Relaxed point defects in PbO (P4/nmm)

Each is one defect in a periodic cell, named by the atoms that it adds and removes. Nearby atoms may have rearranged, and its site needn't be the most stable one. Unless it was free, the lattice is the bulk crystal's, which may come from another functional.

One O vacancy (O23Pb24, charge +2), loosely relaxed in r2SCAN+rVV10:
47
Lattice="7.9569 -3.9785 5.0133 3.9785 7.9569 -5.0133 -3.9785 7.9569 5.0133" pbc="T T T"
Pb 5.812 3.893 -1.167
Pb 5.925 7.896 -1.152
Pb 2.05 7.965 -1.209
Pb 1.903 3.931 -1.122
Pb 1.952 11.968 -1.133
O 7.937 3.959 -0.235
O 1.733 1.75 0.04
O 5.878 5.847 0.033
O 10.137 5.771 0.033
O 1.979 5.965 -0.035
O 7.992 7.825 -0.017
O 2 9.968 0.002
O 1.811 14.105 0.044
O 5.972 1.982 0.134
O 3.813 3.824 0.085
O 3.981 7.953 0.094
O -0.011 4 0.186
O -0.005 11.915 0.162
Pb 7.926 5.869 1.139
Pb -0.015 9.833 1.15
Pb 3.916 1.872 1.211
Pb 8.041 2.084 1.173
Pb 3.914 5.934 1.228
Pb -0.001 6.079 1.171
Pb 3.993 9.982 1.174
Pb 0.002 13.786 1.318
Pb -0.026 2.135 1.354
Pb -1.923 7.941 3.725
Pb 5.868 11.971 3.68
Pb 2.014 4.041 3.836
Pb 5.918 3.955 3.751
Pb 2.137 8.038 3.805
Pb 6.06 7.991 3.821
Pb 6.004 -0.028 3.87
O 0.007 7.978 4.776
O 7.957 3.971 4.86
O 5.99 5.958 4.908
O 1.981 1.997 4.959
O 5.963 1.98 4.986
O 3.975 3.994 5.028
O -0.037 4.116 5.007
O 2.066 6.084 5.016
O 4.158 8.105 5.03
O 6.229 10.199 4.98
Pb 0.031 6.078 6.146
Pb 3.97 1.972 6.166
Pb 4.059 6.012 6.177

One O vacancy (O23Pb24, charge +1, atomic moments summing to 0.4 μB), loosely relaxed in r2SCAN+rVV10:
47
Lattice="7.9569 -3.9785 5.0133 3.9785 7.9569 -5.0133 -3.9785 7.9569 5.0133" pbc="T T T"
Pb 5.859 3.949 -1.228
Pb 5.951 7.92 -1.172
Pb 2.012 7.974 -1.184
Pb 1.926 3.978 -1.135
Pb 1.965 11.921 -1.143
O 7.953 3.98 -0.206
O 1.877 1.887 0.009
O 5.963 2.001 0.027
O 3.884 3.908 0.038
O 5.912 5.896 0.002
O 10.043 5.877 0.021
O 1.974 5.989 0.007
O 7.981 7.873 -0.004
O 3.984 7.963 0.049
O 1.933 13.967 0.028
O 1.989 9.958 0.052
O -0.024 11.941 0.122
O -0.004 3.98 0.171
Pb 7.989 2.061 1.146
Pb 7.931 5.892 1.15
Pb 3.956 1.924 1.175
Pb -0.002 6.042 1.222
Pb 3.949 5.953 1.209
Pb -0.031 9.893 1.199
Pb 4.007 9.967 1.19
Pb -0.004 13.917 1.233
Pb -0.002 2.008 1.276
Pb 5.956 11.964 3.744
Pb 2.019 3.993 3.817
Pb 5.936 3.956 3.804
Pb -2.003 7.932 3.799
Pb 2.068 8.006 3.78
Pb 6.025 7.966 3.818
Pb 6.009 0 3.873
O -0.008 7.959 4.847
O 1.996 1.982 4.978
O 5.968 1.987 5.04
O 0.007 4.032 4.996
O 3.97 3.978 5.042
O 7.948 3.984 4.954
O 2.042 6.032 4.971
O 5.967 5.956 4.966
O 4.068 8.043 5.007
O 6.076 10.065 4.965
Pb 3.965 1.966 6.195
Pb 0.048 6.017 6.15
Pb 4.008 6.003 6.186

One Pb vacancy (O24Pb23, charge -2), loosely relaxed in r2SCAN+rVV10:
47
Lattice="7.9569 -3.9785 5.0133 3.9785 7.9569 -5.0133 -3.9785 7.9569 5.0133" pbc="T T T"
Pb 1.974 3.962 -1.161
Pb 5.966 3.972 -1.165
Pb 2.012 7.945 -1.22
Pb 6.05 8.009 -1.213
Pb 1.992 11.944 -1.216
O 2.199 2.006 -0.141
O 9.749 5.948 -0.103
O 6.026 6.017 -0.063
O 4.038 8.004 -0.079
O 1.988 9.938 -0.03
O 2.042 13.856 0.033
O 7.882 3.9 0.076
O 4.041 4.065 0.063
O 2.074 6.041 0.054
Pb 7.87 1.938 1.216
Pb 3.928 1.993 1.184
Pb 0.01 5.938 1.174
Pb 4.052 6.034 1.177
Pb 7.989 5.971 1.177
Pb 0.003 9.947 1.169
Pb 3.989 9.945 1.156
Pb 0.009 13.958 1.185
Pb 1.99 3.975 3.771
Pb 5.963 3.961 3.83
Pb 1.903 7.91 3.832
Pb 6.009 -0.048 3.869
Pb -2.029 7.991 3.869
Pb 5.945 7.99 3.855
Pb 5.98 11.948 3.888
O 7.976 0.204 4.883
O 7.95 11.735 4.895
O 2.005 2.04 5.006
O 0.01 3.935 4.962
O 3.964 4.014 4.99
O 7.965 3.976 4.985
O 1.974 5.913 5.019
O 5.96 5.979 5.017
O 3.911 7.911 4.988
O 7.959 7.964 4.995
O 1.918 9.897 4.975
O 3.964 0.081 5.096
O 5.921 2.041 5.064
O 0.006 7.868 5.109
O 5.886 9.891 5.121
Pb 3.977 2.039 6.239
Pb -0.003 5.904 6.24
Pb 3.959 5.961 6.204

One interstitial O atom (O25Pb24, charge -2), loosely relaxed in r2SCAN+rVV10:
49
Lattice="7.9569 -3.9785 5.0133 3.9785 7.9569 -5.0133 -3.9785 7.9569 5.0133" pbc="T T T"
O 4.049 7.923 -2.524
Pb 2.074 11.887 -1.283
Pb 2.001 4.03 -1.236
Pb 5.934 4.012 -1.166
Pb 2.119 7.927 -1.185
Pb 5.935 7.943 -1.112
O 2.028 1.99 -0.109
O 5.945 1.995 -0.01
O 3.975 3.97 0.019
O 7.931 3.951 -0.037
O 9.91 5.887 -0.019
O 2.079 9.959 0.003
O 2.05 5.932 0.067
O 5.964 5.915 0.12
O 5.975 9.98 0.126
O 4.017 7.937 0.239
O -0.129 7.976 0.199
O 8.089 7.931 0.376
Pb 0.024 1.889 1.144
Pb 0.023 10.043 1.119
Pb 0.035 13.987 1.1
Pb 3.944 1.987 1.167
Pb 7.96 2.005 1.163
Pb -0.004 5.913 1.165
Pb 3.978 5.916 1.295
Pb 7.993 5.879 1.285
Pb 3.97 9.971 1.277
Pb 5.932 7.944 3.749
Pb -1.934 7.979 3.684
Pb 5.924 11.943 3.736
Pb 1.976 7.967 3.806
Pb 5.832 0.004 3.886
Pb 1.997 3.95 3.878
Pb 5.983 3.989 3.912
O 7.911 0.16 4.748
O 7.98 7.799 4.66
O -1.927 5.984 4.857
O 5.929 9.953 4.927
O 0.024 3.986 5.048
O 1.974 5.986 5.015
O 5.904 6.035 5.037
O 0.011 7.973 4.986
O 3.931 7.975 5.01
O 5.891 2.01 5.063
O 3.971 4.021 5.072
Pb -0.046 5.991 6.167
Pb 3.952 6.015 6.231
Pb 3.987 2.015 6.332
O 4.008 3.965 9.751

One interstitial O atom (O25Pb24, charge -1, atomic moments summing to 0.9 μB), relaxed in r2SCAN+rVV10:
49
Lattice="7.9569 -3.9785 5.0133 3.9785 7.9569 -5.0133 -3.9785 7.9569 5.0133" pbc="T T T"
Pb 5.95 3.991 -1.229
Pb 6.014 7.918 -1.151
Pb 1.981 3.967 -1.139
Pb 2.009 11.939 -1.13
Pb 2.012 7.969 -0.922
O 7.991 3.989 -0.178
O 2.055 1.96 -0.022
O 5.991 2.037 -0.012
O 0.002 3.988 0.021
O 3.986 3.982 0.017
O 5.995 5.926 0.018
O 2.013 5.921 0.133
O 4.069 7.956 0.128
O -0.03 7.967 0.171
O 2.035 10.022 0.177
Pb -0.07 1.847 1.194
Pb 4.016 1.992 1.193
Pb 8.099 2.116 1.162
Pb 8.12 5.855 1.158
Pb -0.091 14.048 1.181
Pb 0.001 5.9 1.283
Pb 4.062 5.916 1.254
Pb -0.027 10.029 1.265
Pb 4.079 9.986 1.26
O 10.084 3.974 1.912
Pb 6.025 11.94 3.697
Pb 6.025 0.043 3.793
Pb 2.046 3.962 3.826
Pb 5.999 7.916 3.783
Pb -1.886 7.952 3.793
Pb 2.062 8.001 3.833
Pb 6.019 3.971 3.886
O 6.028 -1.976 4.86
O 6.001 9.936 4.851
O 4.039 -0.006 4.989
O 2.045 1.975 5.021
O 0.079 3.973 5.031
O 4.017 3.964 5.043
O -1.908 5.976 5.006
O 2.044 5.972 4.989
O 5.976 5.965 5.04
O 7.945 7.941 4.991
O 0.087 7.96 5.031
O 4.031 7.968 5.013
O 6.005 1.99 5.062
Pb 4.018 1.95 6.218
Pb 0.047 5.98 6.199
Pb 4 5.996 6.211
O 4.054 3.965 9.867

One interstitial Pb atom (O24Pb25, charge +2), loosely relaxed in r2SCAN+rVV10:
49
Lattice="7.9569 -3.9785 5.0133 3.9785 7.9569 -5.0133 -3.9785 7.9569 5.0133" pbc="T T T"
Pb 1.972 4.012 -1.288
Pb 2.053 11.912 -1.282
Pb 6.045 4.225 -1.18
Pb 2.113 7.937 -1.129
Pb 5.993 7.966 -0.501
O 3.984 4.047 -0.132
O 2.002 9.986 -0.051
O 1.999 1.961 -0.04
O 8.02 4.006 -0.012
O 1.981 5.902 -0.037
O 0.062 7.958 -0.031
O 3.99 11.863 -0.027
O 3.875 7.931 0.408
O 5.983 5.898 0.468
O 8.051 7.974 0.502
O 5.956 9.989 0.534
Pb -0.214 13.714 0.982
Pb 7.957 1.965 1.056
Pb -0.178 2.209 1.066
Pb 4.206 2.189 1.053
Pb 0.012 9.976 1.084
Pb 0.037 5.967 1.151
Pb 1.966 -0.015 1.392
Pb 3.829 5.832 1.354
Pb 8.09 5.825 1.414
Pb 3.807 10.032 1.394
Pb -1.939 8.029 3.468
Pb 5.884 7.848 3.631
Pb 1.973 7.962 3.68
Pb 5.941 11.985 3.723
Pb 5.973 3.938 3.841
Pb 5.758 0.108 3.891
Pb 2.05 3.722 3.898
O 7.883 0.058 4.841
O 2.019 5.883 4.787
O 7.932 7.907 4.767
O 5.903 9.896 4.771
O 2.048 10.048 4.793
O 5.906 -1.957 4.932
O -1.957 6.043 4.935
O 3.913 7.939 4.865
O 5.945 5.955 4.97
O -0.029 7.989 4.959
O 5.967 2.037 5.114
O 3.995 3.939 5.073
Pb 0.227 5.809 6.079
Pb 3.947 6.002 6.108
Pb 4.087 2.095 6.475
O 4.036 3.991 9.933

One interstitial Pb atom (O24Pb25, charge +1, atomic moments summing to 0.5 μB), loosely relaxed in r2SCAN+rVV10:
49
Lattice="7.9569 -3.9785 5.0133 3.9785 7.9569 -5.0133 -3.9785 7.9569 5.0133" pbc="T T T"
Pb 1.969 4.073 -1.368
Pb 2.076 11.884 -1.331
Pb 6.031 4.232 -1.187
Pb 2.119 7.929 -1.126
Pb 6.052 7.959 -0.424
O 1.998 2.079 -0.203
O 3.967 4.117 -0.18
O 8.039 3.998 -0.041
O 1.964 5.93 -0.005
O 2.007 9.955 -0.041
O 4.002 11.808 -0.039
O 3.909 7.922 0.398
O 6.016 5.882 0.506
O 8.092 7.96 0.582
O 5.986 9.988 0.579
Pb 7.934 1.969 1.034
Pb -0.055 2.225 1.031
Pb 4.086 2.213 1.035
Pb -0.153 13.67 0.953
Pb 0.006 5.981 1.15
Pb -0.008 9.982 1.07
Pb 3.83 5.827 1.358
Pb 8.139 5.786 1.413
Pb 3.81 10.019 1.401
Pb 1.938 -0.077 1.642
Pb 5.861 7.849 3.612
Pb -1.926 8.029 3.565
Pb 1.911 7.978 3.698
Pb 5.987 11.976 3.745
Pb 5.941 3.955 3.83
Pb 5.751 0.09 3.906
Pb 2.056 3.713 3.906
O 7.942 7.861 4.68
O 7.875 0.108 4.795
O 1.989 5.888 4.778
O -1.918 5.965 4.829
O 3.876 7.947 4.845
O 5.905 9.873 4.759
O 2.006 10.058 4.796
O 5.959 -1.966 4.942
O 7.995 3.988 4.962
O 5.912 5.973 4.97
O -3.887 7.949 4.955
O -0.046 7.998 5.028
O 5.937 2.05 5.09
O 3.987 3.962 5.095
Pb 0.162 5.788 6.067
Pb 3.912 6.022 6.115
Pb 4.112 2.125 6.511

O in place of one Pb atom (O25Pb23, charge -2), loosely relaxed in r2SCAN+rVV10:
48
Lattice="7.9569 -3.9785 5.0133 3.9785 7.9569 -5.0133 -3.9785 7.9569 5.0133" pbc="T T T"
Pb 2.027 7.876 -1.199
Pb 6.046 7.898 -1.203
Pb 2.07 11.862 -1.248
Pb 6.068 3.973 -1.14
Pb 2.001 3.897 -1.035
O 4.059 4.047 0.008
O 4.048 7.856 -0.038
O 2.072 9.846 -0.008
O 5.988 9.885 -0.029
O 4.022 11.835 0.022
O 0.044 11.853 -0.04
O 2.172 2.004 0.068
O 8.03 3.812 0.063
O 1.968 5.941 0.125
O 6.131 5.959 0.063
Pb 8.232 5.953 1.083
Pb 7.952 1.893 1.236
Pb 4.049 5.958 1.22
Pb 0.056 9.937 1.176
Pb 4.027 9.859 1.188
Pb 0.048 13.866 1.175
Pb 4.012 1.985 1.26
Pb -0.074 6.066 1.279
O -0.747 3.729 1.418
Pb 5.972 0.009 3.727
Pb 1.94 3.904 3.747
Pb 5.978 4.026 3.778
Pb 1.914 7.937 3.832
Pb 6.013 11.779 3.756
Pb 5.971 7.892 3.853
Pb -2.061 8.04 3.932
O 5.653 -2.061 4.441
O 3.944 3.976 4.948
O 7.973 4.078 4.915
O 1.934 5.904 4.948
O 7.897 11.703 4.941
O 7.834 0 5.047
O 4.066 0.088 4.977
O 6 2.116 4.987
O -1.914 5.927 4.998
O 3.894 7.881 4.988
O 1.974 9.927 5.01
O 5.937 5.961 5.094
O 0.036 7.927 5.139
O 5.944 9.741 5.121
Pb 4.039 2.004 6.178
Pb 0.001 5.9 6.222
Pb 3.898 5.912 6.183

O in place of one Pb atom (O25Pb23, charge -4), loosely relaxed in r2SCAN+rVV10:
48
Lattice="7.9569 -3.9785 5.0133 3.9785 7.9569 -5.0133 -3.9785 7.9569 5.0133" pbc="T T T"
O 3.927 10.005 -1.688
Pb 1.971 3.978 -1.306
Pb 2.31 8.239 -1.297
Pb 6.006 4.016 -1.22
Pb 5.864 8.118 -1.175
Pb 2.215 11.742 -1.24
O 2.173 2.002 -0.264
O 9.742 5.961 -0.213
O 4.055 4 -0.075
O 2.117 5.957 -0.051
O 5.997 5.986 -0.021
O 7.906 3.936 0.051
O 4.024 7.919 0.185
O 1.919 9.958 0.18
O 6.01 9.957 0.208
O 3.984 11.987 0.203
Pb 0.089 5.96 1.029
Pb 3.912 1.993 1.067
Pb 8.003 6.027 1.127
Pb 0.046 13.952 1.091
Pb 7.901 1.949 1.165
Pb 3.983 5.89 1.205
Pb -0.109 9.922 1.165
Pb 3.974 9.953 1.286
Pb 1.695 3.669 3.717
Pb 5.973 3.938 3.741
Pb -2.025 7.963 3.735
Pb 5.995 -0.028 3.751
Pb 1.96 7.899 3.753
Pb 5.978 7.991 3.784
Pb 5.961 11.955 3.779
O 7.982 0.203 4.734
O 7.931 11.713 4.75
O 4.016 3.926 4.94
O 7.924 4.011 4.928
O 1.945 5.967 4.949
O 5.91 5.973 4.878
O 0.031 7.945 4.95
O 3.943 7.924 4.937
O 1.972 9.918 4.909
O 3.989 0.099 5.02
O 5.977 2 4.952
O -1.9 5.992 5.017
O 7.899 7.951 4.989
O 5.877 9.922 5.028
Pb 3.908 5.885 6.071
Pb 4.087 2.019 6.231
Pb 0.003 6.052 6.234

O in place of one Pb atom (O25Pb23, charge -3, atomic moments summing to 0.9 μB), loosely relaxed in r2SCAN+rVV10:
48
Lattice="7.9569 -3.9785 5.0133 3.9785 7.9569 -5.0133 -3.9785 7.9569 5.0133" pbc="T T T"
O 3.931 10.012 -1.647
Pb 1.978 3.98 -1.305
Pb 2.264 8.203 -1.293
Pb 6 4.018 -1.219
Pb 5.903 8.098 -1.186
Pb 2.176 11.771 -1.22
O 2.194 2 -0.268
O 9.745 5.958 -0.176
O 4.054 4.015 -0.058
O 2.106 5.971 -0.053
O 6.008 5.997 -0.028
O 7.894 3.927 0.053
O 4.03 7.931 0.137
O 1.923 9.949 0.164
O 6.02 9.967 0.17
O 3.983 11.98 0.185
Pb 0.074 5.961 1.022
Pb 3.924 1.991 1.066
Pb 7.993 6.014 1.14
Pb 0.039 13.944 1.11
Pb 7.889 1.939 1.162
Pb 3.988 5.914 1.189
Pb -0.105 9.916 1.161
Pb 3.983 9.947 1.273
Pb 1.74 3.729 3.728
Pb 5.962 3.948 3.726
Pb 1.947 7.894 3.742
Pb 5.984 -0.049 3.765
Pb -2.032 7.955 3.755
Pb 5.983 7.999 3.78
Pb 5.968 11.956 3.807
O 7.975 0.206 4.727
O 7.939 11.71 4.783
O 5.966 1.998 4.93
O 4.012 3.945 4.936
O 7.911 4 4.917
O 5.921 5.981 4.874
O 3.933 7.925 4.915
O 1.956 9.909 4.893
O 3.993 0.093 5.038
O -1.902 5.969 5.027
O 1.954 5.957 4.953
O 0.02 7.923 4.963
O 7.918 7.95 4.993
O 5.881 9.915 5.046
Pb 3.924 5.906 6.078
Pb 4.087 2.03 6.209
Pb 0.013 6.036 6.226

O in place of one Pb atom (O25Pb23, charge +1, atomic moments summing to 0.9 μB), loosely relaxed in r2SCAN+rVV10:
48
Lattice="7.9569 -3.9785 5.0133 3.9785 7.9569 -5.0133 -3.9785 7.9569 5.0133" pbc="T T T"
Pb 1.946 4.013 -1.189
Pb 2.092 7.988 -1.208
Pb 5.942 7.987 -1.157
Pb 1.969 11.87 -1.205
Pb 5.882 3.84 -1.138
O 7.905 3.855 -0.056
O 5.889 5.852 -0.078
O 2.14 5.981 -0.062
O 9.672 5.99 -0.045
O 2.016 9.928 0.037
O 0.134 0.244 0.083
O 1.769 1.866 0.078
O 3.872 3.768 0.113
O 4.045 7.995 0.099
O 7.797 8.008 0.149
O 0.029 11.887 0.127
O 5.979 1.897 0.198
O 0.435 1.582 0.533
Pb 0.033 5.962 1.122
Pb 8.062 2.006 1.235
Pb 4.003 5.938 1.206
Pb 7.865 5.933 1.184
Pb 0.007 9.843 1.19
Pb 4.007 10 1.216
Pb 4.014 1.892 1.315
Pb 0.068 13.863 1.255
Pb -1.898 7.841 3.675
Pb 5.929 3.923 3.836
Pb 1.966 4.052 3.803
Pb 6.068 7.986 3.846
Pb 5.911 -0.012 3.92
Pb 2.06 8 3.856
Pb 5.91 12.065 3.851
O 7.956 0.277 4.802
O 7.991 3.918 4.908
O -2.071 6.008 4.912
O -0.073 8.015 4.922
O 1.95 2.099 4.968
O -0.048 4.059 4.992
O 3.928 4.053 5.023
O 6.007 5.923 4.972
O 4.11 8.024 5.015
O 6.178 10.083 5.036
O 5.857 2.021 5.149
O 1.986 6.076 5.061
Pb -0.032 6.004 6.171
Pb 4.023 6.004 6.203
Pb 3.878 2.056 6.253

Pb in place of one O atom (O23Pb25, charge +2), loosely relaxed in r2SCAN+rVV10:
48
Lattice="7.9569 -3.9785 5.0133 3.9785 7.9569 -5.0133 -3.9785 7.9569 5.0133" pbc="T T T"
Pb 2.097 7.948 -1.341
Pb 1.982 3.856 -1.158
Pb 5.937 7.899 -1.163
Pb 1.943 12.069 -1.228
Pb 5.836 3.863 -1.036
O 2.051 5.944 -0.151
O 2.029 9.986 -0.195
O 7.879 3.966 0.019
O 0.027 4.053 0.016
Pb 11.846 4.055 0.047
O 7.969 7.865 0
O 3.964 7.966 0.026
O 0.005 11.861 0.003
O 1.796 14.12 0.005
O 1.822 1.801 0.058
O 3.859 3.824 0.147
O 5.874 5.889 0.072
O 10.073 5.858 0.074
O 5.996 1.942 0.229
Pb 0.067 6.092 1.041
Pb 0.061 9.805 1.016
Pb 3.925 9.977 1.084
Pb 7.927 5.945 1.232
Pb 3.896 5.971 1.215
Pb 3.922 1.873 1.294
Pb 8.054 2.027 1.299
Pb -0.005 13.462 1.509
Pb 0.037 2.504 1.583
Pb -1.587 7.939 3.505
Pb 5.458 11.942 3.49
Pb 5.896 3.942 3.704
Pb 5.972 -0.047 3.836
Pb 5.99 7.987 3.804
Pb 2.032 4.111 3.877
Pb 2.184 8.006 3.92
O 7.993 3.952 4.735
O 1.95 2.033 4.943
O 6.002 5.926 4.888
O 0.079 7.962 4.907
O 5.962 1.98 4.968
O 3.992 3.987 5.03
O -0.07 4.145 4.968
O 6.133 10.11 5.028
O 4.159 8.037 5.134
O 2.074 6.05 5.153
Pb 3.961 1.983 6.16
Pb 4.108 5.95 6.243
Pb -0.05 6.056 6.178

Pb in place of one O atom (O23Pb25, charge +4), loosely relaxed in r2SCAN+rVV10:
48
Lattice="7.9569 -3.9785 5.0133 3.9785 7.9569 -5.0133 -3.9785 7.9569 5.0133" pbc="T T T"
Pb 5.742 3.807 -1.214
Pb 2.024 7.92 -1.242
Pb 5.982 7.931 -1.242
Pb 2.021 11.962 -1.224
Pb 1.98 3.943 -1.11
O 7.831 3.84 -0.346
O 9.926 5.634 -0.316
O 5.879 5.855 -0.119
O 8.002 7.822 -0.061
O 3.989 7.952 -0.064
O 1.984 9.929 -0.116
O 1.994 6.005 -0.034
O 5.969 1.898 0.114
O 1.805 14.001 0.091
O 1.859 1.871 0.213
O 3.869 3.846 0.161
O 0.031 4.06 0.195
Pb 11.203 4.367 0.876
Pb 7.851 5.833 0.999
Pb -0.027 9.786 1.046
Pb 8.033 2.064 1.12
Pb 3.965 9.906 1.079
Pb 3.965 5.967 1.174
Pb -0.034 6.164 1.166
Pb 4.036 1.855 1.281
Pb 0.061 13.41 1.332
Pb 0.656 2.804 1.834
Pb 5.518 11.837 3.257
Pb 6.003 7.81 3.641
Pb 5.848 3.882 3.733
Pb 2.121 7.971 3.828
Pb 6.039 -0.031 3.866
Pb -1.939 7.962 3.863
Pb 2.174 4.156 4.048
O 7.953 3.949 4.753
O 5.959 5.908 4.802
O -0.01 7.912 4.842
O 7.906 7.832 4.927
O 2.027 2.01 4.963
O 5.948 1.977 5.019
O 0.025 4.114 4.992
O 4.25 8.131 4.975
O 6.353 10.5 4.975
O 4.026 4.001 5.228
O 2.139 6.121 5.196
Pb 3.982 1.888 6.224
Pb -0.02 6.052 6.189
Pb 4.17 6.078 6.267

Pb in place of one O atom (O23Pb25, charge -2), loosely relaxed in r2SCAN+rVV10:
48
Lattice="7.9569 -3.9785 5.0133 3.9785 7.9569 -5.0133 -3.9785 7.9569 5.0133" pbc="T T T"
Pb 5.877 8.043 -1.308
Pb 1.822 7.989 -1.244
Pb 2.008 12.087 -1.192
Pb 2.061 3.841 -1.108
Pb 5.866 4.171 -1.09
O 1.902 5.934 -0.076
O 3.767 8.024 -0.119
O 1.849 10.047 -0.106
O 4.002 11.787 -0.102
O -0.006 12.131 0.047
O 0.099 3.755 0.092
O 3.987 4.119 0.147
O 5.852 6.261 0.074
O 5.945 9.872 0.096
O 2.383 1.868 0.159
O 9.649 5.885 0.166
O -0.011 7.992 0.18
O 7.48 4.125 0.7
Pb 0.003 1.736 1.081
Pb 3.871 9.927 1.142
Pb -0.001 5.859 1.164
Pb 3.858 6.134 1.206
Pb -0.011 10.081 1.193
Pb 0.049 14.079 1.166
Pb 7.791 6.269 1.342
Pb 7.682 1.879 1.403
Pb 4.221 2.065 1.382
Pb 1.994 3.789 3.716
Pb 6.073 -0.262 3.756
Pb 6.117 3.997 3.769
Pb 2.031 7.954 3.797
Pb -1.138 7.967 3.857
Pb 5.937 8.208 3.912
Pb 5.071 11.88 3.987
O 3.989 0.02 4.621
O 6.203 1.857 4.777
O 4.107 3.835 4.841
O 2.028 5.755 4.81
O 1.962 10.024 4.838
O 6.05 6.091 4.916
O 3.894 7.969 4.992
O -1.621 6.038 5.149
O 5.647 10.037 5.358
O 0.507 7.904 5.578
Pb 4.144 1.872 6.029
Pb 4.005 5.868 6.069
Pb 0.265 5.778 6.299
Pb 3.953 3.868 8.724

Pb in place of one O atom (O23Pb25, charge -4), loosely relaxed in r2SCAN+rVV10:
48
Lattice="7.9569 -3.9785 5.0133 3.9785 7.9569 -5.0133 -3.9785 7.9569 5.0133" pbc="T T T"
Pb 1.823 7.841 -1.468
Pb 5.948 8.04 -1.367
Pb 5.932 4.109 -1.262
Pb 2.035 12.14 -1.337
Pb 2.112 3.787 -1.184
O 1.79 9.96 -0.535
O 3.819 7.951 -0.375
O 1.992 5.911 -0.139
O 5.871 6.135 -0.129
O 3.882 11.826 0.024
O 0.247 3.881 0.087
O 4.053 4.068 0.061
O 0.05 7.927 0.051
O 5.873 9.888 0.143
O 2.394 1.889 0.168
O 7.815 4.1 0.288
O 9.855 6.696 0.99
Pb 3.681 9.801 1.006
Pb 3.925 6.112 1.062
Pb 0.131 10.064 1.051
Pb 0.095 5.91 1.165
Pb -0.004 14.016 1.214
Pb 7.767 1.945 1.341
Pb 0.039 2.039 1.405
Pb 4.236 2.094 1.357
Pb 7.738 6.106 1.353
Pb 5.139 11.338 3.473
Pb 6.031 3.95 3.849
Pb -1.29 8.028 3.785
Pb 1.925 3.848 3.865
Pb 1.992 7.876 3.87
Pb 5.889 8.04 3.868
Pb 6.053 -0.265 4.028
O 3.878 0.016 4.831
O 2.023 10.015 4.82
O 6.125 1.862 4.934
O 8.02 8.162 4.917
O 4.072 3.851 5.007
O -1.694 6.163 5.028
O 3.857 7.92 5.044
O 1.954 5.748 5.066
O 6.052 5.983 5.071
O 5.746 9.824 5.325
O 0.445 7.96 5.522
Pb 4.027 1.887 6.184
Pb 3.986 5.885 6.239
Pb 0.053 5.883 6.392
Pb 3.79 4.219 9.118

Pb in place of one O atom (O23Pb25, charge +3, atomic moments summing to 0.6 μB), loosely relaxed in r2SCAN+rVV10:
48
Lattice="7.9569 -3.9785 5.0133 3.9785 7.9569 -5.0133 -3.9785 7.9569 5.0133" pbc="T T T"
Pb 2.027 7.904 -1.302
Pb 5.731 3.805 -1.222
Pb 5.981 7.925 -1.249
Pb 2.006 11.944 -1.242
Pb 1.972 3.952 -1.099
O 9.903 5.645 -0.455
O 7.82 3.825 -0.354
O 5.893 5.852 -0.121
O 8.007 7.805 -0.088
O 4 7.947 -0.082
O 1.98 9.923 -0.139
O 1.997 5.987 -0.012
O 1.814 13.954 0.023
O 5.944 1.901 0.115
O 1.827 1.887 0.199
O 3.873 3.852 0.162
O -0.021 4.038 0.151
Pb 11.423 4.512 0.607
Pb 7.9 5.813 0.962
Pb 3.962 9.903 1.046
Pb 8.037 2.083 1.144
Pb -0.039 6.148 1.15
Pb -0.01 9.788 1.051
Pb 3.973 5.977 1.176
Pb 4.006 1.858 1.282
Pb 0.027 13.479 1.286
Pb 0.674 2.885 1.881
Pb 5.53 11.743 3.272
Pb 5.981 7.837 3.684
Pb 6.03 -0.017 3.806
Pb 5.829 3.901 3.787
Pb -1.927 7.925 3.798
Pb 2.101 7.949 3.902
Pb 2.245 4.21 4.115
O 7.924 3.945 4.763
O 5.952 5.936 4.844
O 7.903 7.839 4.937
O -0.038 7.898 4.9
O 2.056 2.007 4.958
O 5.926 1.959 5.013
O 0.031 4.096 4.962
O 4.226 8.126 5.025
O 6.265 10.42 5.014
O 2.13 6.157 5.346
O 4.082 4.008 5.376
Pb 3.993 1.855 6.239
Pb -0.068 6.009 6.215
Pb 4.19 6.101 6.353

Pb in place of one O atom (O23Pb25, charge +1, atomic moments summing to 0.6 μB), relaxed in r2SCAN+rVV10:
48
Lattice="7.9569 -3.9785 5.0133 3.9785 7.9569 -5.0133 -3.9785 7.9569 5.0133" pbc="T T T"
Pb 1.891 7.838 -1.507
Pb 6.098 7.898 -1.258
Pb 1.994 12.124 -1.314
Pb 2.04 3.916 -1.06
Pb 5.811 4.047 -1.082
O 3.93 7.856 -0.479
O 1.881 9.954 -0.534
O 1.981 5.993 -0.101
O 3.918 11.936 -0.056
O 0.054 12.037 -0.058
O 5.975 9.879 -0.03
O 5.987 2.014 0.053
O 7.854 4.044 0.119
O 5.956 6.057 0.088
O 0.153 4.013 0.236
O 3.957 4.011 0.215
O 2.094 1.932 0.28
O 10.211 6.019 0.405
Pb 3.764 9.75 0.797
Pb 0.147 9.952 1.018
Pb 3.924 6.141 1.128
Pb 0.086 6.107 1.217
Pb 0.045 13.885 1.231
Pb 7.923 1.915 1.275
Pb 7.976 5.966 1.299
Pb 4.109 2.01 1.412
Pb 0.225 2.28 1.622
Pb 4.922 11.217 3.343
Pb 5.975 3.961 3.824
Pb 5.975 7.912 3.812
Pb 2.042 3.995 3.882
Pb 2.035 7.945 3.898
Pb -1.561 8.069 3.88
Pb 6.1 -0.056 4.005
O 7.991 3.97 4.911
O 6.048 5.971 5.023
O 3.982 7.927 5.04
O 5.874 9.916 4.983
O 4.092 -0.067 5.066
O 6.027 1.977 5.07
O 4.023 3.962 5.061
O 2.017 5.908 5.103
O -1.962 6.154 5.06
O 0.177 7.951 5.267
Pb 3.979 1.964 6.214
Pb 4.041 5.948 6.248
Pb 0.04 5.884 6.278
Pb 3.352 4.388 9.306
